Relaxed structures from a DFT study of an O vacancy near the interface of Si4O5N2 on Si(001)

They can include metastable forms and reference structures, such as a clean host or a free molecule. Learned potentials proposed many of the starting structures, and made any amorphous part.

A periodic cell (H6N22O53Si154, charge +1, net moment 1 μB), relaxed in r2SCAN:
235
Lattice="11.5491 0 0 0 11.5491 0 -0.5436 -0.5228 28.8671" pbc="T T T"
O 10.89 7.336 0.152
O 0.406 11.381 0.34
O 3.307 11.332 0.351
Si 10.314 11.465 0.521
Si 2.197 3.56 0.637
Si 9.281 3.89 0.56
O 5.14 6.014 0.608
Si 4.947 11.239 0.644
Si 4.567 7.524 0.677
Si 5.203 3.273 0.813
Si 9.408 7.572 0.897
Si 2.264 7.595 1.013
Si 1.854 11.368 1.147
Si 9.559 1.839 1.818
O 5.543 8.063 1.87
Si 5.455 5.223 2.048
Si 1.767 5.533 2.015
Si 9.548 9.633 1.978
Si 5.491 1.458 2.146
Si 9.305 5.622 2.156
Si 1.839 1.852 2.251
Si 5.522 9.653 2.318
Si 1.812 9.422 2.391
Si 7.585 1.736 3.269
Si 11.348 1.885 3.415
Si 7.368 5.622 3.418
Si 11.345 5.599 3.375
Si 7.609 9.669 3.405
Si 3.62 5.556 3.502
Si 11.331 9.481 3.521
Si 3.701 1.734 3.636
Si 3.671 9.567 3.759
Si 7.492 3.668 4.735
Si 7.485 7.623 4.713
Si 11.356 -0.078 4.793
Si 7.576 -0.048 4.829
Si 11.349 3.748 4.838
Si 11.341 7.513 4.805
Si 3.685 3.696 4.926
Si 3.685 7.506 4.882
Si 3.634 11.455 5.063
Si 9.395 7.546 6.136
Si 5.651 -0.107 6.229
Si 9.469 -0.09 6.2
Si 1.72 3.707 6.223
Si 5.637 3.689 6.215
Si 9.404 3.717 6.164
Si 1.718 7.544 6.184
Si 5.628 7.568 6.189
Si 1.657 -0.095 6.261
Si 9.412 5.644 7.541
Si 1.702 9.486 7.535
Si 9.438 9.491 7.511
Si 1.708 1.806 7.609
Si 5.616 1.786 7.597
Si 9.447 1.811 7.574
Si 1.734 5.641 7.578
Si 5.638 5.639 7.556
Si 5.608 9.495 7.556
Si 3.667 1.773 8.918
Si 7.528 1.774 8.944
Si 3.688 5.648 8.915
Si 7.527 5.644 8.949
Si 11.345 5.645 8.927
Si 3.64 9.509 8.872
Si 7.53 9.502 8.91
Si 11.348 9.497 8.904
Si 11.354 1.793 8.961
Si 3.651 -0.15 10.28
Si -0.178 -0.149 10.31
Si 7.518 -0.146 10.317
Si -0.18 3.71 10.294
Si 3.676 3.694 10.26
Si 7.515 3.697 10.276
Si -0.177 7.598 10.271
Si 3.654 7.608 10.253
Si 7.526 7.594 10.279
Si 1.764 3.672 11.638
Si 5.591 3.699 11.629
Si 9.431 3.656 11.618
Si 9.458 7.619 11.628
Si 5.578 7.672 11.61
Si 1.757 -0.159 11.687
Si 5.559 -0.147 11.66
Si 9.451 -0.144 11.679
Si 1.742 7.573 11.655
Si 9.478 5.626 12.84
Si 5.529 5.708 12.847
Si 5.559 1.771 13.015
Si 1.752 5.601 12.961
Si 1.743 1.766 13.057
Si 9.441 1.77 13.052
Si 1.802 9.474 13.08
Si 5.61 9.536 13.108
Si 9.446 9.506 13.072
Si 7.512 5.786 14.044
Si -0.216 5.447 14.252
Si 3.688 5.684 14.314
Si -0.186 1.716 14.443
Si 7.479 1.732 14.382
Si 3.669 1.821 14.439
Si -0.156 9.429 14.401
Si 3.71 9.47 14.53
Si 7.553 9.635 14.515
Si 7.324 3.867 15.282
Si -0.124 7.372 15.528
Si 7.527 7.559 15.591
Si 3.61 3.816 15.747
Si -0.184 -0.23 15.811
Si 3.732 -0.092 15.82
Si -0.261 3.62 15.835
Si 3.732 7.484 15.878
Si 7.621 -0.008 16.059
Si 9.065 3.862 16.748
Si 5.623 4.451 16.803
Si 9.487 7.089 16.779
Si 1.682 6.887 16.936
Si 1.745 0.176 17.035
H 1.723 1.674 17.042
Si 5.78 6.806 16.952
Si 1.706 4.375 17.077
Si 5.578 -0.038 17.317
N 9.288 5.431 17.405
Si 9.684 -0.037 17.486
O 8.301 2.761 17.773
O 1.362 7.855 18.231
O 5.362 10.11 18.205
O 6.044 3.956 18.345
N 5.649 1.346 18.431
N 9.778 7.632 18.416
O 10.243 1.122 18.536
O 6.287 6.973 18.506
O 9.477 10.23 18.46
Si 6.902 2.599 18.61
O 1.992 3.702 18.553
Si 9.705 6.002 18.947
Si 1.846 -0.058 19.374
O 11.139 5.436 19.449
Si 9.39 8.933 19.427
N 3.563 -0.108 19.616
O 3.415 8.663 19.557
Si 4.43 9.934 19.553
Si 1.807 8.373 19.693
Si 4.542 1.316 19.8
Si 7.14 7.052 19.889
Si 10.871 1.322 20.043
N 1.049 1.483 19.957
Si 1.931 3.032 20.038
N 7.802 8.655 20.013
O 7.41 2.314 20.109
N 8.487 5.91 20.119
N 1.188 9.988 20.067
N 3.491 2.518 20.585
O 1.358 7.095 20.676
O 7.566 -0.31 20.795
Si 0.448 5.694 20.812
O 10.374 9.022 20.767
O 5.416 9.697 20.81
O 10.601 -0.01 20.908
O 10.153 2.5 20.902
H 6.143 6.822 20.934
O 1.331 4.291 20.973
Si 7.021 9.738 21.068
Si 7.056 1.174 21.233
Si -0.104 10.194 21.19
N 5.376 1.144 21.345
Si 9.015 5.634 21.728
N 10.753 5.858 22.022
H 2.902 0.521 22.101
Si 3.896 1.598 22.088
O 8.628 4.146 22.23
Si 9.256 2.662 22.27
O 8.001 1.639 22.457
O 8.1 6.69 22.546
O 7.326 9.271 22.602
O 0.531 10.385 22.681
Si 7.235 7.816 23.313
O 5.647 7.434 23.37
O 10.173 2.42 23.571
O 3.997 2.009 23.666
H 1.31 4.743 23.717
Si 10.971 6.135 23.712
O 10.808 7.716 24.081
Si 1.015 10.889 24.174
N 0.872 5.439 24.306
O 3.247 8.089 24.345
O 2.528 -0.08 24.379
H 7.084 4.343 24.359
O 9.664 5.493 24.45
O 0.062 0.547 24.668
Si 4.721 7.495 24.695
Si 3.618 1.001 24.929
N 7.849 7.717 24.903
Si 10.465 1.643 24.954
N 0.894 9.47 25.118
N 7.133 4.923 25.186
Si 8.404 6.065 25.295
Si 10.927 8.737 25.34
O 4.939 0.203 25.442
O 4.615 5.999 25.357
O 9.802 9.887 25.434
Si 2.208 8.489 25.544
O 9.18 0.873 25.589
N 5.387 8.579 25.86
O 10.935 2.768 26.007
Si 1.357 5.536 25.959
O 3.072 1.918 26.148
Si 7.089 8.688 26.141
Si 5.752 5.141 26.174
O 1.835 7.058 26.216
N 7.295 10.439 26.15
Si 8.912 10.97 26.258
O 2.474 4.443 26.39
Si 5.948 -0.143 26.685
O 10.928 7.925 26.734
O 2.956 9.364 26.673
N 5.109 3.664 26.794
N 8.871 6.221 26.925
Si 3.416 3.273 27.004
N 0.003 5.259 27.002
Si 4.446 9.074 27.187
O 6.485 1.256 27.312
Si -0.405 3.623 27.351
O 6.297 6.046 27.423
Si 10.463 6.525 27.418
Si 7.575 7.023 27.771
O 9.27 10.998 27.847
Si 6.087 2.727 27.907
N 5.107 10.494 27.919
O 0.721 2.827 28.189
O 4.383 7.877 28.254
O 7.449 3.417 28.428
O 9.915 3.655 28.37
H 1.207 7.329 28.525
N 3.195 2.981 28.728

A periodic cell (H6N22O53Si154, charge +2), relaxed in r2SCAN:
235
Lattice="11.5491 0 0 0 11.5491 0 -0.5436 -0.5228 28.8671" pbc="T T T"
O 10.888 7.336 0.152
O 3.307 11.335 0.366
O 0.404 11.381 0.354
Si 10.31 11.467 0.519
Si 2.196 3.558 0.631
Si 9.279 3.893 0.556
O 5.14 6.012 0.613
Si 4.95 11.244 0.64
Si 4.572 7.524 0.675
Si 5.202 3.27 0.805
Si 9.405 7.571 0.89
Si 2.266 7.594 1.008
Si 1.853 11.369 1.152
Si 9.556 1.841 1.824
O 5.546 8.065 1.871
Si 5.455 5.221 2.049
Si 1.768 5.534 2.021
Si 9.542 9.631 1.981
Si 5.494 1.462 2.152
Si 9.306 5.625 2.159
Si 1.836 1.857 2.26
Si 5.522 9.652 2.324
Si 1.809 9.415 2.396
Si 7.586 1.736 3.273
Si 11.345 1.886 3.417
Si 7.369 5.62 3.419
Si 11.344 5.597 3.374
Si 7.608 9.67 3.41
Si 3.62 5.55 3.502
Si 11.326 9.484 3.519
Si 3.701 1.733 3.637
Si 3.666 9.564 3.761
Si 7.491 3.67 4.74
Si 7.484 7.622 4.715
Si 11.355 -0.079 4.799
Si 7.576 -0.048 4.835
Si 11.347 3.751 4.844
Si 11.342 7.513 4.807
Si 3.684 3.694 4.932
Si 3.687 7.501 4.886
Si 3.635 11.45 5.068
Si 9.395 7.547 6.135
Si 5.652 -0.106 6.233
Si 9.467 -0.089 6.205
Si 1.719 3.706 6.226
Si 5.636 3.688 6.217
Si 9.403 3.717 6.167
Si 1.718 7.545 6.184
Si 5.628 7.568 6.19
Si 1.656 -0.095 6.264
Si 9.413 5.644 7.541
Si 1.705 9.484 7.539
Si 9.438 9.49 7.512
Si 1.709 1.806 7.613
Si 5.615 1.787 7.601
Si 9.448 1.812 7.577
Si 1.733 5.641 7.579
Si 5.635 5.639 7.557
Si 5.608 9.494 7.557
Si 3.666 1.773 8.921
Si 7.528 1.773 8.945
Si 3.687 5.649 8.915
Si 7.526 5.646 8.946
Si 11.344 5.647 8.926
Si 3.643 9.509 8.875
Si 7.531 9.502 8.91
Si 11.348 9.498 8.903
Si 11.353 1.792 8.962
Si -0.176 -0.15 10.307
Si 3.652 -0.15 10.282
Si 7.519 -0.146 10.315
Si -0.178 3.711 10.291
Si 3.674 3.696 10.26
Si 7.515 3.699 10.272
Si -0.175 7.598 10.269
Si 3.655 7.607 10.254
Si 7.525 7.593 10.276
Si 1.763 3.673 11.638
Si 5.591 3.699 11.627
Si 9.432 3.655 11.614
Si 9.458 7.62 11.625
Si 5.58 7.672 11.611
Si 1.756 -0.159 11.688
Si 5.561 -0.148 11.661
Si 9.452 -0.145 11.675
Si 1.742 7.576 11.655
Si 9.48 5.626 12.833
Si 5.526 5.706 12.845
Si 5.559 1.774 13.012
Si 9.443 1.768 13.046
Si 1.753 5.604 12.957
Si 1.744 1.767 13.054
Si 1.803 9.474 13.079
Si 5.611 9.535 13.106
Si 9.447 9.506 13.068
Si 7.514 5.785 14.043
Si -0.216 5.448 14.251
Si 3.687 5.686 14.316
Si -0.187 1.715 14.443
Si 7.482 1.729 14.382
Si 3.669 1.82 14.44
Si -0.158 9.431 14.401
Si 3.711 9.471 14.53
Si 7.555 9.635 14.513
Si 7.321 3.865 15.277
Si -0.121 7.372 15.525
Si 7.527 7.559 15.585
Si 3.61 3.815 15.744
Si -0.181 -0.229 15.809
Si 3.732 -0.092 15.819
Si -0.257 3.621 15.829
Si 3.734 7.487 15.877
Si 7.621 -0.009 16.056
Si 9.064 3.861 16.75
Si 5.624 4.453 16.804
Si 9.488 7.087 16.781
Si 1.682 6.891 16.941
Si 1.746 0.176 17.038
H 1.718 1.675 17.033
Si 5.782 6.809 16.954
Si 1.708 4.376 17.081
Si 5.578 -0.037 17.32
N 9.29 5.429 17.402
Si 9.688 -0.037 17.492
O 8.3 2.76 17.766
O 1.36 7.86 18.229
O 5.362 10.109 18.201
O 6.048 3.957 18.341
N 5.649 1.348 18.428
N 9.777 7.631 18.413
O 10.245 1.125 18.534
O 6.293 6.972 18.503
O 9.478 10.228 18.455
Si 6.902 2.598 18.611
O 1.994 3.698 18.551
Si 9.705 6.001 18.949
Si 1.848 -0.058 19.38
O 11.141 5.436 19.444
Si 9.39 8.932 19.428
N 3.565 -0.108 19.612
O 3.416 8.662 19.55
Si 4.43 9.932 19.552
Si 1.808 8.374 19.694
Si 4.543 1.316 19.802
Si 7.14 7.052 19.891
Si 10.872 1.322 20.045
N 1.05 1.482 19.956
Si 1.932 3.032 20.04
N 7.802 8.655 20.011
O 7.413 2.312 20.107
N 8.486 5.908 20.117
N 1.19 9.989 20.068
N 3.492 2.518 20.584
O 1.359 7.094 20.672
O 7.566 -0.31 20.79
Si 0.448 5.694 20.81
O 10.376 9.02 20.764
O 5.417 9.695 20.807
O 10.599 -0.013 20.904
O 10.154 2.501 20.901
H 6.138 6.821 20.931
O 1.33 4.291 20.969
Si 7.021 9.738 21.068
Si 7.058 1.173 21.233
Si -0.104 10.193 21.191
N 5.378 1.144 21.344
Si 9.015 5.633 21.729
N 10.753 5.858 22.02
H 2.905 0.52 22.099
Si 3.898 1.598 22.089
O 8.627 4.146 22.229
Si 9.257 2.663 22.271
O 8.003 1.638 22.456
O 8.099 6.69 22.544
O 7.327 9.271 22.601
O 0.53 10.385 22.682
Si 7.234 7.816 23.312
O 5.646 7.436 23.37
O 10.175 2.421 23.571
O 3.998 2.008 23.667
H 1.318 4.75 23.716
Si 10.972 6.135 23.711
O 10.807 7.716 24.081
Si 1.014 10.889 24.174
N 0.871 5.439 24.307
O 3.245 8.091 24.347
O 2.527 -0.082 24.379
H 7.082 4.343 24.358
O 9.664 5.492 24.449
O 0.062 0.546 24.67
Si 4.719 7.496 24.693
Si 3.617 0.998 24.927
N 7.849 7.716 24.902
Si 10.464 1.642 24.952
N 0.893 9.47 25.12
N 7.132 4.921 25.186
Si 8.404 6.063 25.292
Si 10.927 8.737 25.339
O 4.938 0.203 25.444
O 4.613 6.001 25.357
O 9.801 9.886 25.437
Si 2.207 8.49 25.546
O 9.178 0.875 25.588
N 5.386 8.58 25.86
O 10.932 2.766 26.009
Si 1.356 5.538 25.959
O 3.071 1.915 26.149
Si 7.089 8.689 26.137
Si 5.751 5.143 26.171
O 1.836 7.058 26.222
N 7.296 10.438 26.154
Si 8.913 10.972 26.254
O 2.473 4.444 26.395
Si 5.95 -0.143 26.683
O 10.926 7.924 26.734
O 2.953 9.364 26.679
N 5.107 3.665 26.794
N 8.87 6.217 26.925
Si 3.416 3.272 26.997
N 0.003 5.259 27.004
Si 4.445 9.075 27.185
O 6.489 1.255 27.313
Si -0.408 3.624 27.348
O 6.293 6.044 27.425
Si 10.461 6.525 27.415
Si 7.572 7.022 27.765
O 9.272 11.004 27.848
Si 6.088 2.727 27.9
N 5.105 10.497 27.921
O 0.715 2.825 28.193
O 4.388 7.884 28.26
O 7.444 3.42 28.435
O 9.914 3.657 28.373
H 1.205 7.329 28.523
N 3.193 2.978 28.728

A periodic cell (H6N22O53Si154, charge +2), relaxed in r2SCAN:
235
Lattice="11.5491 0 0 0 11.5491 0 -0.5436 -0.5228 28.8671" pbc="T T T"
O 10.802 7.3 0.096
O 3.308 11.329 0.313
O 0.383 11.35 0.312
Si 10.295 11.395 0.514
Si 9.338 3.871 0.613
O 5.251 6.049 0.574
Si 4.604 7.54 0.628
Si 2.215 3.567 0.678
Si 4.937 11.27 0.676
Si 5.216 3.327 0.848
Si 9.383 7.384 0.97
Si 2.292 7.581 0.981
Si 1.848 11.351 1.123
Si 9.496 1.769 1.802
O 5.523 8.085 1.852
Si 9.473 9.55 1.931
Si 1.828 5.533 2.027
Si 5.482 1.487 2.14
Si 5.499 5.273 2.058
Si 1.835 1.828 2.228
Si 9.44 5.519 2.291
Si 5.504 9.667 2.326
Si 1.814 9.408 2.357
Si 7.559 1.722 3.292
Si 11.338 1.87 3.39
Si 7.413 5.598 3.438
Si 7.586 9.648 3.413
Si 3.67 5.58 3.518
Si 11.465 5.555 3.464
Si 11.313 9.412 3.465
Si 3.686 1.741 3.637
Si 3.656 9.568 3.757
Si 7.504 7.606 4.723
Si 11.329 11.427 4.738
Si 7.573 -0.071 4.837
Si 7.499 3.647 4.759
Si 11.358 7.5 4.826
Si 3.702 3.697 4.921
Si 11.381 3.688 4.872
Si 3.698 7.521 4.893
Si 3.631 -0.091 5.052
Si 9.475 -0.112 6.193
Si 1.749 3.679 6.244
Si 5.64 3.672 6.23
Si 9.419 3.698 6.178
Si 1.735 7.535 6.2
Si 9.411 7.529 6.151
Si 5.641 7.552 6.198
Si 1.642 11.434 6.229
Si 5.643 11.423 6.231
Si 1.702 9.482 7.533
Si 9.445 9.477 7.517
Si 1.714 1.771 7.608
Si 5.622 1.763 7.601
Si 9.456 1.786 7.576
Si 1.737 5.625 7.586
Si 5.646 5.624 7.565
Si 9.418 5.626 7.553
Si 5.616 9.479 7.56
Si 3.671 1.744 8.92
Si 7.535 1.754 8.947
Si 3.691 5.629 8.922
Si 11.352 5.629 8.937
Si 3.643 9.496 8.871
Si 7.538 9.489 8.916
Si 11.357 9.485 8.909
Si 11.363 1.777 8.965
Si 7.531 5.627 8.959
Si -0.175 -0.163 10.318
Si 3.658 -0.172 10.287
Si 7.524 -0.162 10.326
Si -0.178 3.692 10.302
Si 3.678 3.67 10.261
Si 7.52 3.676 10.28
Si -0.175 7.586 10.278
Si 3.654 7.595 10.256
Si 7.53 7.581 10.286
Si 9.434 3.64 11.624
Si 1.768 3.654 11.641
Si 5.593 3.679 11.63
Si 9.461 7.604 11.634
Si 5.579 7.658 11.611
Si 1.763 -0.174 11.69
Si 5.563 -0.164 11.664
Si 9.455 -0.157 11.687
Si 1.745 7.557 11.66
Si 9.478 5.61 12.846
Si 5.533 5.691 12.847
Si 5.561 1.753 13.02
Si 1.752 5.583 12.965
Si 1.745 1.751 13.064
Si 9.442 1.756 13.062
Si 1.803 9.461 13.083
Si 5.613 9.521 13.113
Si 9.447 9.492 13.079
Si 7.512 5.769 14.045
Si -0.216 5.431 14.252
Si 3.691 5.668 14.31
Si -0.185 1.703 14.445
Si 7.477 1.719 14.385
Si 3.673 1.808 14.441
Si -0.152 9.416 14.401
Si 3.712 9.457 14.53
Si 7.553 9.622 14.516
Si 7.322 3.851 15.289
Si -0.125 7.36 15.526
Si 7.523 7.546 15.591
Si 3.609 3.802 15.75
Si -0.185 -0.243 15.814
Si 3.738 -0.105 15.822
Si -0.265 3.605 15.84
Si 3.728 7.47 15.871
Si 7.622 -0.02 16.062
Si 9.064 3.848 16.747
Si 5.619 4.439 16.805
Si 9.485 7.082 16.767
Si 5.77 6.793 16.941
Si 1.681 6.87 16.927
Si 1.748 0.169 17.026
H 1.73 1.668 17.054
Si 1.702 4.363 17.068
Si 5.584 -0.048 17.317
N 9.281 5.424 17.401
Si 9.681 -0.05 17.481
O 8.307 2.758 17.798
O 1.363 7.83 18.235
O 5.365 10.103 18.221
N 5.658 1.332 18.45
O 6.037 3.95 18.356
N 9.774 7.622 18.418
O 6.265 6.978 18.508
O 9.475 10.226 18.477
O 10.239 1.1 18.55
Si 6.901 2.599 18.617
O 1.984 3.704 18.559
Si 9.701 5.992 18.93
Si 1.843 -0.065 19.359
Si 9.399 8.924 19.425
O 11.126 5.416 19.453
N 3.558 -0.116 19.634
O 3.412 8.651 19.574
Si 4.419 9.926 19.552
Si 1.802 8.36 19.687
Si 4.541 1.306 19.801
Si 7.134 7.05 19.866
Si 10.872 1.307 20.044
N 1.048 1.475 19.962
Si 1.924 3.025 20.031
N 7.808 8.646 20.026
O 7.395 2.328 20.133
N 8.476 5.902 20.11
N 1.185 9.977 20.061
N 3.485 2.513 20.586
O 1.347 7.087 20.686
O 7.561 -0.307 20.807
Si 0.448 5.681 20.799
O 10.37 9.015 20.781
O 5.407 9.687 20.819
O 10.617 -0.01 20.948
O 10.146 2.489 20.901
H 6.157 6.827 20.938
O 1.324 4.28 20.983
Si 7.009 9.744 21.038
Si 7.041 1.179 21.239
Si -0.096 10.18 21.187
N 5.364 1.136 21.368
Si 9.014 5.599 21.694
N 10.736 5.84 22.013
H 2.883 0.525 22.12
Si 3.875 1.604 22.079
O 8.614 4.133 22.244
Si 9.248 2.647 22.257
O 7.997 1.625 22.472
O 8.091 6.633 22.566
O 7.298 9.262 22.602
O 0.561 10.343 22.689
Si 7.213 7.778 23.224
O 5.62 7.43 23.36
O 10.17 2.446 23.568
O 3.96 2.036 23.666
H 1.263 4.778 23.726
Si 10.949 6.18 23.679
O 10.798 7.783 23.972
H 7.053 4.423 24.199
Si 1.032 10.883 24.16
N 0.837 5.486 24.312
O 3.197 8.148 24.348
O 2.553 -0.106 24.416
O 9.64 5.596 24.478
O 0.082 0.553 24.621
Si 4.648 7.512 24.643
Si 3.588 1.046 24.93
Si 10.52 1.671 24.926
N 7.836 7.782 24.872
N 7.033 4.985 25.041
N 0.857 9.495 25.166
O 4.496 6.03 25.3
Si 8.331 6.08 25.281
Si 10.884 8.749 25.268
O 9.76 9.914 25.364
O 4.958 0.339 25.494
O 9.242 0.927 25.625
Si 2.172 8.52 25.582
Si 6.971 8.993 25.64
N 5.372 8.62 25.815
O 11.051 2.774 25.969
Si 5.638 5.126 26.023
Si 1.312 5.558 25.966
O 2.997 1.945 26.142
N 7.29 10.568 26.098
O 1.781 7.089 26.236
Si 8.969 11.018 26.245
O 2.442 4.477 26.399
O 10.739 7.855 26.608
Si 5.943 0.018 26.75
N 5.06 3.673 26.729
O 2.975 9.386 26.68
N 8.784 6.041 26.926
Si 3.358 3.284 27.011
N -0.036 5.248 27.008
Si 4.468 9.148 27.203
Si -0.394 3.597 27.343
O 6.221 6.029 27.267
O 6.577 1.405 27.365
Si 10.385 6.479 27.378
O 9.234 10.936 27.83
Si 6.067 2.884 27.913
N 5.138 10.573 27.92
Si 7.58 5.775 28.099
O 0.718 2.861 28.232
O 9.822 3.506 28.243
O 4.469 7.907 28.21
O 7.396 3.911 28.406
H 1.162 7.281 28.516
N 3.212 3.006 28.729

A periodic cell (H6N22O53Si154, charge +1, net moment 1 μB), relaxed in r2SCAN:
235
Lattice="11.5491 0 0 0 11.5491 0 -0.5436 -0.5228 28.8671" pbc="T T T"
O 10.801 7.289 0.091
O 0.385 11.346 0.32
O 3.306 11.334 0.324
Si 10.292 11.406 0.473
Si 9.317 3.871 0.597
O 5.244 6.048 0.586
Si 4.944 11.263 0.649
Si 2.217 3.558 0.663
Si 4.592 7.535 0.651
Si 5.224 3.319 0.829
Si 9.374 7.386 0.946
Si 2.281 7.571 0.988
Si 1.848 11.346 1.124
Si 9.49 1.77 1.789
O 5.499 8.07 1.891
Si 9.467 9.554 1.898
Si 1.817 5.522 2.022
Si 5.479 1.479 2.128
Si 5.495 5.259 2.055
Si 1.831 1.826 2.225
Si 9.427 5.523 2.274
Si 5.498 9.668 2.318
Si 1.809 9.403 2.358
Si 7.555 1.72 3.28
Si 11.329 1.871 3.379
Si 7.409 5.596 3.433
Si 11.299 9.416 3.449
Si 7.587 9.648 3.395
Si 3.662 5.573 3.512
Si 11.449 5.552 3.453
Si 3.686 1.74 3.627
Si 3.652 9.57 3.755
Si 7.5 7.608 4.713
Si 11.324 11.428 4.728
Si 7.57 -0.073 4.825
Si 7.496 3.644 4.751
Si 11.351 7.501 4.812
Si 3.697 3.693 4.917
Si 11.374 3.687 4.864
Si 3.693 7.519 4.884
Si 3.625 -0.088 5.048
Si 9.406 7.529 6.142
Si 9.47 -0.111 6.185
Si 1.743 3.678 6.238
Si 5.637 3.671 6.224
Si 9.414 3.696 6.172
Si 1.728 7.536 6.19
Si 5.637 7.552 6.189
Si 1.635 11.435 6.222
Si 5.641 11.423 6.223
Si 9.415 5.627 7.547
Si 1.698 9.482 7.526
Si 9.442 9.478 7.51
Si 1.709 1.771 7.603
Si 5.619 1.762 7.596
Si 9.452 1.785 7.571
Si 1.732 5.626 7.578
Si 5.643 5.625 7.559
Si 5.613 9.479 7.554
Si 3.668 1.745 8.915
Si 7.532 1.755 8.943
Si 3.688 5.631 8.915
Si 11.348 5.63 8.932
Si 3.639 9.497 8.866
Si 7.535 9.49 8.911
Si 11.354 9.486 8.904
Si 11.359 1.778 8.962
Si 7.529 5.628 8.954
Si -0.177 -0.162 10.315
Si 3.655 -0.171 10.284
Si 7.522 -0.162 10.323
Si -0.18 3.693 10.299
Si 3.675 3.672 10.256
Si 7.519 3.678 10.277
Si -0.177 7.588 10.274
Si 3.652 7.596 10.251
Si 7.529 7.583 10.282
Si 9.432 3.642 11.622
Si 1.767 3.656 11.638
Si 5.591 3.681 11.626
Si 9.46 7.607 11.632
Si 5.577 7.661 11.608
Si 1.761 -0.172 11.689
Si 5.561 -0.162 11.663
Si 9.454 -0.156 11.686
Si 1.744 7.56 11.657
Si 9.478 5.613 12.845
Si 5.533 5.693 12.845
Si 5.56 1.756 13.019
Si 1.752 5.586 12.964
Si 1.745 1.754 13.063
Si 9.441 1.759 13.062
Si 1.802 9.462 13.083
Si 5.612 9.523 13.112
Si 9.447 9.494 13.079
Si 7.511 5.773 14.043
Si -0.216 5.436 14.253
Si 3.691 5.671 14.309
Si -0.184 1.707 14.446
Si 7.476 1.722 14.386
Si 3.673 1.81 14.442
Si -0.153 9.419 14.403
Si 3.712 9.46 14.531
Si 7.553 9.625 14.518
Si 7.324 3.856 15.289
Si -0.125 7.362 15.531
Si 7.526 7.548 15.591
Si 3.61 3.807 15.749
Si -0.182 -0.238 15.816
Si 3.739 -0.103 15.826
Si -0.265 3.611 15.842
Si 3.731 7.472 15.873
Si 7.621 -0.017 16.065
Si 9.063 3.855 16.752
Si 5.62 4.445 16.804
Si 9.484 7.084 16.775
Si 5.776 6.799 16.948
Si 1.685 6.878 16.933
Si 1.75 0.17 17.034
H 1.731 1.669 17.05
Si 1.704 4.368 17.072
Si 5.582 -0.046 17.326
N 9.277 5.427 17.409
Si 9.684 -0.044 17.484
O 8.302 2.758 17.791
O 1.377 7.846 18.233
O 5.365 10.107 18.227
N 5.654 1.339 18.449
O 6.037 3.953 18.352
N 9.774 7.628 18.418
O 10.242 1.108 18.546
O 6.273 6.982 18.509
O 9.479 10.229 18.47
Si 6.899 2.602 18.618
O 1.99 3.703 18.557
Si 9.695 6 18.943
Si 1.848 -0.062 19.37
O 11.127 5.427 19.449
Si 9.393 8.93 19.427
N 3.563 -0.112 19.637
O 3.42 8.658 19.586
Si 4.433 9.931 19.572
Si 1.81 8.367 19.694
Si 4.543 1.312 19.81
Si 7.13 7.064 19.883
Si 10.872 1.314 20.046
N 1.049 1.48 19.96
Si 1.925 3.03 20.035
N 7.803 8.661 20.021
O 7.395 2.333 20.129
N 8.474 5.918 20.12
N 1.188 9.983 20.066
N 3.485 2.517 20.59
O 1.351 7.09 20.68
O 7.565 -0.295 20.803
Si 0.442 5.689 20.803
O 10.372 9.021 20.774
O 5.422 9.7 20.833
O 10.618 -0.006 20.941
O 10.144 2.501 20.891
H 6.142 6.836 20.939
O 1.322 4.286 20.977
Si 7.029 9.75 21.071
Si 7.048 1.186 21.245
Si -0.096 10.184 21.193
N 5.369 1.149 21.368
Si 9.003 5.64 21.72
N 10.74 5.853 22.013
H 2.892 0.52 22.115
Si 3.878 1.605 22.089
O 8.615 4.156 22.236
Si 9.253 2.673 22.256
O 8.003 1.649 22.468
O 8.093 6.69 22.567
O 7.358 9.292 22.612
O 0.556 10.345 22.689
Si 7.247 7.84 23.315
O 5.648 7.497 23.371
O 10.19 2.46 23.552
O 3.95 2.037 23.669
H 1.265 4.759 23.733
Si 10.956 6.174 23.686
O 10.808 7.773 23.983
H 7.076 4.359 24.209
Si 1.025 10.877 24.171
N 0.849 5.48 24.31
O 2.545 -0.105 24.408
O 3.222 8.157 24.365
O 9.652 5.561 24.46
O 0.081 0.558 24.613
Si 4.699 7.559 24.674
Si 3.584 1.038 24.937
Si 10.505 1.666 24.914
N 7.846 7.727 24.93
N 7.055 4.931 25.044
N 0.86 9.486 25.167
O 4.528 6.032 25.262
Si 8.339 6.059 25.266
Si 10.878 8.747 25.278
O 9.774 9.921 25.365
O 4.944 0.344 25.498
O 9.216 0.926 25.571
Si 2.188 8.521 25.583
N 5.401 8.602 25.864
O 11.027 2.766 25.969
Si 5.644 5.11 25.992
Si 1.324 5.56 25.964
O 2.974 1.946 26.136
Si 7.098 8.789 26.099
N 7.28 10.554 26.08
O 1.783 7.089 26.236
Si 8.92 11.018 26.208
O 2.455 4.481 26.397
O 10.74 7.842 26.612
Si 5.974 -0.024 26.712
N 5.058 3.659 26.714
O 2.971 9.38 26.699
N 8.809 5.967 26.914
Si 3.362 3.279 27
N -0.02 5.238 27.011
Si 4.477 9.128 27.198
Si -0.392 3.59 27.337
O 6.212 5.997 27.259
O 6.573 1.387 27.354
Si 10.386 6.461 27.37
O 9.275 11.002 27.794
Si 6.073 2.86 27.887
N 5.133 10.569 27.915
Si 7.584 5.793 28.068
O 0.728 2.846 28.216
O 9.844 3.497 28.268
O 4.44 7.925 28.26
O 7.399 3.882 28.405
H 1.161 7.276 28.52
N 3.215 3.003 28.724
